Relaxed crystal structures

SiN (P63/mmc), relaxed in r2SCAN:
{"group": "P6_3/mmc", "cell": {"a": 2.886, "c": 13.325}, "sites": [["Si", "4f", "1/3", "2/3", 0.1591], ["N", "4f", "1/3", "2/3", 0.6187]]}

SiN (Cmc21), relaxed in r2SCAN:
{"group": "Cmc2_1", "cell": {"a": 7.322, "b": 5.602, "c": 4.911}, "sites": [["Si", "8b", 0.1626, 0.143, 0.2815], ["N", "8b", 0.2331, 0.1189, 0.6187]]}

Yb2Si5N8 (Pmn21), relaxed in r2SCAN:
{"group": "Pmn2_1", "cell": {"a": 5.662, "b": 6.696, "c": 9.33}, "sites": [["Yb", "2a", 0, 0.8981, 0], ["Yb", "2a", 0, 0.9062, 0.3503], ["Si", "4b", 0.2525, 0.6666, 0.6804], ["Si", "2a", 0, 0.056, 0.6721], ["Si", "2a", 0, 0.4208, 0.4559], ["Si", "2a", 0, 0.4041, 0.9017], ["N", "2a", 0, 0.1823, 0.5111], ["N", "4b", 0.2554, 0.9182, 0.6686], ["N", "4b", 0.2503, 0.4444, 0.0096], ["N", "2a", 0, 0.5917, 0.7732], ["N", "2a", 0, 0.171, 0.8367], ["N", "2a", 0, 0.4292, 0.2684]]}

Yb2Si5N8 (Cc), relaxed in r2SCAN:
{"group": "Cc", "cell": {"a": 14.369, "b": 5.596, "c": 9.671, "beta": 112.22}, "sites": [["Yb", "4a", 0, 0.2354, 0], ["Yb", "4a", 0.109, 0.2462, 0.6986], ["Si", "4a", 0.0564, 0.1973, 0.3513], ["Si", "4a", 0.2535, 0.0036, 0.0607], ["Si", "4a", 0.2543, 0.2902, 0.3145], ["Si", "4a", 0.3543, 0.4985, 0.1239], ["Si", "4a", 0.3611, 0.2081, 0.8664], ["N", "4a", 0.128, 0.0114, 0.4944], ["N", "4a", 0.1295, 0.3439, 0.2693], ["N", "4a", 0.2929, 0.0156, 0.4119], ["N", "4a", 0.2942, 0.2588, 0.1668], ["N", "4a", 0.3028, 0.2468, 0.6735], ["N", "4a", 0.3329, 0.4872, 0.9327], ["N", "4a", 0.4798, 0.4967, 0.7166], ["N", "4a", 0.4857, 0.1391, 0.9296]]}

WSi2N4 (P63/mmc), relaxed in r2SCANh:
{"group": "P6_3/mmc", "cell": {"a": 2.891, "c": 20.122}, "sites": [["W", "2b", 0, 0, 0.25], ["Si", "4f", "1/3", "2/3", 0.102], ["N", "4f", "1/3", "2/3", 0.188], ["N", "4f", "1/3", "2/3", 0.5778]]}

Si6B15N14 (P-3), relaxed in r2SCAN:
{"group": "P-3", "cell": {"a": 6.593, "c": 22.993}, "sites": [["B", "2c", 0, 0, 0.0371], ["Si", "2c", 0, 0, 0.1316], ["Si", "6g", 0.2936, -0.0001, 0.0742], ["Si", "2d", "1/3", "2/3", 0.0532], ["Si", "2d", "1/3", "2/3", 0.9467], ["B", "6g", 0.1906, 0.2383, 0.2756], ["B", "6g", 0.4763, 0.0953, 0.2751], ["B", "2d", "1/3", "2/3", 0.275], ["N", "6g", 0.8096, 0.7619, 0.2757], ["N", "6g", 0.5238, 0.9048, 0.2751], ["N", "2d", "1/3", "2/3", 0.7251], ["N", "6g", 0.1905, 0.2381, 0.4251], ["N", "6g", 0.4762, 0.0952, 0.4251], ["N", "2d", "1/3", "2/3", 0.4251], ["B", "6g", 0.8095, 0.7619, 0.4251], ["B", "6g", 0.5238, 0.9048, 0.4251], ["B", "2d", "1/3", "2/3", 0.5749]]}

WSi2N4 (P-6m2), relaxed in r2SCAN:
{"group": "P-6m2", "cell": {"a": 2.897, "c": 20.429}, "sites": [["W", "1a", 0, 0, 0], ["N", "2h", "1/3", "2/3", 0.0612], ["Si", "2h", "1/3", "2/3", 0.1462], ["N", "2i", "2/3", "1/3", 0.1702], ["W", "1f", "2/3", "1/3", 0.5], ["N", "2g", 0, 0, 0.4388], ["Si", "2g", 0, 0, 0.3538], ["N", "2h", "1/3", "2/3", 0.3298]]}

WSi2N4 (P-6m2), relaxed in r2SCAN:
{"group": "P-6m2", "cell": {"a": 2.897, "c": 40.858}, "sites": [["W", "1a", 0, 0, 0], ["N", "2h", "1/3", "2/3", 0.0306], ["Si", "2h", "1/3", "2/3", 0.0731], ["N", "2i", "2/3", "1/3", 0.0851], ["N", "2h", "1/3", "2/3", 0.1649], ["Si", "2g", 0, 0, 0.1769], ["N", "2g", 0, 0, 0.2194], ["W", "2i", "2/3", "1/3", 0.25], ["N", "2g", 0, 0, 0.2806], ["Si", "2g", 0, 0, 0.3231], ["N", "2h", "1/3", "2/3", 0.3351], ["N", "2g", 0, 0, 0.4149], ["Si", "2i", "2/3", "1/3", 0.4269], ["N", "2i", "2/3", "1/3", 0.4694], ["W", "1d", "1/3", "2/3", 0.5]]}
